Relaxed structures: P63/mmc MnTe(11-20) on Cmmm CdUO4(010)

1 cell of MnTe(11-20) on 2 of CdUO4(010), with [0001] along [100]; the film is strained by +4.3% and −1.1% in the plane and −1.0% along its normal. The learned potential PET-MAD placed the film on the substrate, for up to three pairs of terminations. DFT then relaxed up to 6 Å on each side of the interface, with the rest of the substrate held and the rest of the film rigid, and the same atoms of each slab alone.

The interface (12 Cd, 22 Mn, 48 O, 22 Te and 12 U atoms), relaxed in r2SCAN+rVV10:
116
Lattice="0 6.8549 0 -7.0413 0 0 0 0 56" pbc="T T F"
O -7.035 6.85 6.516
O -3.514 6.85 6.516
O -5.28 1.986 7.669
O -1.76 1.986 7.669
O -5.277 4.854 7.673
O -1.757 4.854 7.673
U -5.282 6.849 7.707
U -1.762 6.849 7.707
Cd -7.04 3.422 7.844
Cd -3.52 3.422 7.844
O -3.526 6.854 9.041
O -0.005 6.854 9.041
O -3.521 3.421 10.052
O 0 3.421 10.052
O -5.28 1.481 11.337
O -1.76 1.481 11.337
U -5.284 3.423 11.334
U -1.763 3.423 11.334
O -5.282 5.363 11.333
O -1.762 5.363 11.333
Cd -3.522 6.853 11.298
Cd -0.001 6.853 11.298
O -3.521 3.427 12.594
O 0 3.427 12.594
O -3.521 0 13.586
O 0 0 13.586
U -5.281 0 14.849
U -1.76 0 14.849
O -5.281 1.948 14.849
O -1.76 1.948 14.849
Cd -3.521 3.427 14.849
Cd 0 3.427 14.849
O -5.281 4.907 14.849
O -1.76 4.907 14.849
O -3.521 0 16.112
O 0 0 16.112
O -3.521 3.427 17.105
O 0 3.427 17.105
Cd -3.521 0 18.367
Cd 0 0 18.367
O -5.281 1.48 18.367
O -1.76 1.48 18.367
U -5.281 3.427 18.367
U -1.76 3.427 18.367
O -5.281 5.375 18.367
O -1.76 5.375 18.367
O -3.521 3.427 19.63
O 0 3.427 19.63
O -3.521 0 20.623
O 0 0 20.623
U -1.767 0.022 21.84
O -1.758 1.963 21.779
O -1.76 4.937 21.796
O -5.292 1.984 21.924
Cd -3.483 3.45 21.852
Cd -0.048 3.454 21.863
U -5.283 0.031 21.963
O -5.289 4.925 22.071
O -0.047 0.052 23.142
O -3.495 0.053 23.173
O -3.314 3.487 24.063
O -0.189 3.51 24.118
U -5.292 3.514 24.945
O -5.317 1.555 24.968
O -5.363 5.485 25.219
Cd -0.023 0.136 25.369
Cd -3.527 0.166 25.493
U -1.796 3.574 25.643
O -1.76 5.543 25.59
O -1.709 1.597 25.768
O -3.912 3.607 26.527
O -6.644 3.484 26.798
Mn -5.14 4.638 27.787
Te -4.672 0.456 28.195
Mn -6.859 2.324 28.444
Te -2.054 3.98 28.841
Te -1.003 0.598 30.395
Mn -3.353 5.825 30.42
Mn -3.292 2.233 30.534
Te -5.591 3.875 30.468
Mn -6.919 5.714 32.436
Te -4.565 0.55 32.484
Mn -6.963 2.246 32.489
Te -2.191 4.019 32.56
Te -1.028 0.558 34.516
Mn -3.375 2.272 34.516
Te -5.722 3.986 34.516
Mn -3.375 5.7 34.516
Te -4.548 0.558 36.553
Mn -6.896 2.272 36.553
Te -2.201 3.986 36.553
Mn -6.896 5.7 36.553
Te -1.028 0.558 38.589
Mn -3.375 2.272 38.589
Te -5.722 3.986 38.589
Mn -3.375 5.7 38.589
Te -4.548 0.558 40.626
Mn -6.896 2.272 40.626
Te -2.201 3.986 40.626
Mn -6.896 5.7 40.626
Te -1.028 0.558 42.662
Mn -3.375 2.272 42.662
Te -5.722 3.986 42.662
Mn -3.375 5.7 42.662
Mn -6.897 2.274 44.676
Mn -6.898 5.704 44.674
Te -4.559 0.557 44.853
Te -2.191 3.986 44.851
Te -1.141 0.561 46.785
Te -5.611 3.99 46.783
Mn -3.376 2.278 47.203
Mn -3.38 5.71 47.208
Mn -6.9 2.278 48.589
Mn -6.896 5.705 48.592
Te -4.782 0.565 49.33
Te -1.972 3.993 49.329

The strained slab of P63/mmc MnTe(11-20) alone (22 Mn and 22 Te atoms), relaxed in r2SCAN+rVV10:
44
Lattice="0 6.8549 0 -7.0413 0 0 0 0 34.56" pbc="T T F"
Te -4.828 0.561 6.754
Te -1.948 3.989 6.754
Mn -6.91 2.274 7.434
Mn -6.908 5.701 7.435
Mn -3.384 2.277 8.713
Mn -3.392 5.707 8.717
Te -1.162 0.559 9.16
Te -5.613 3.986 9.16
Te -4.583 0.556 11.085
Te -2.192 3.984 11.086
Mn -6.908 2.27 11.232
Mn -6.909 5.697 11.232
Te -1.04 0.555 13.21
Mn -3.387 2.269 13.21
Te -5.734 3.983 13.21
Mn -3.387 5.697 13.21
Te -4.56 0.555 15.247
Mn -6.907 2.269 15.247
Te -2.213 3.983 15.247
Mn -6.907 5.697 15.247
Te -1.04 0.555 17.283
Mn -3.387 2.269 17.283
Te -5.734 3.983 17.283
Mn -3.387 5.697 17.283
Te -4.56 0.555 19.32
Mn -6.907 2.269 19.32
Te -2.213 3.983 19.32
Mn -6.907 5.697 19.32
Te -1.04 0.555 21.357
Mn -3.387 2.269 21.357
Te -5.734 3.983 21.357
Mn -3.387 5.697 21.357
Mn -6.909 2.271 23.37
Mn -6.91 5.701 23.368
Te -4.571 0.554 23.547
Te -2.203 3.983 23.546
Te -1.153 0.558 25.479
Te -5.623 3.987 25.477
Mn -3.388 2.275 25.897
Mn -3.392 5.707 25.902
Mn -6.912 2.275 27.283
Mn -6.908 5.702 27.286
Te -4.794 0.562 28.024
Te -1.983 3.99 28.023
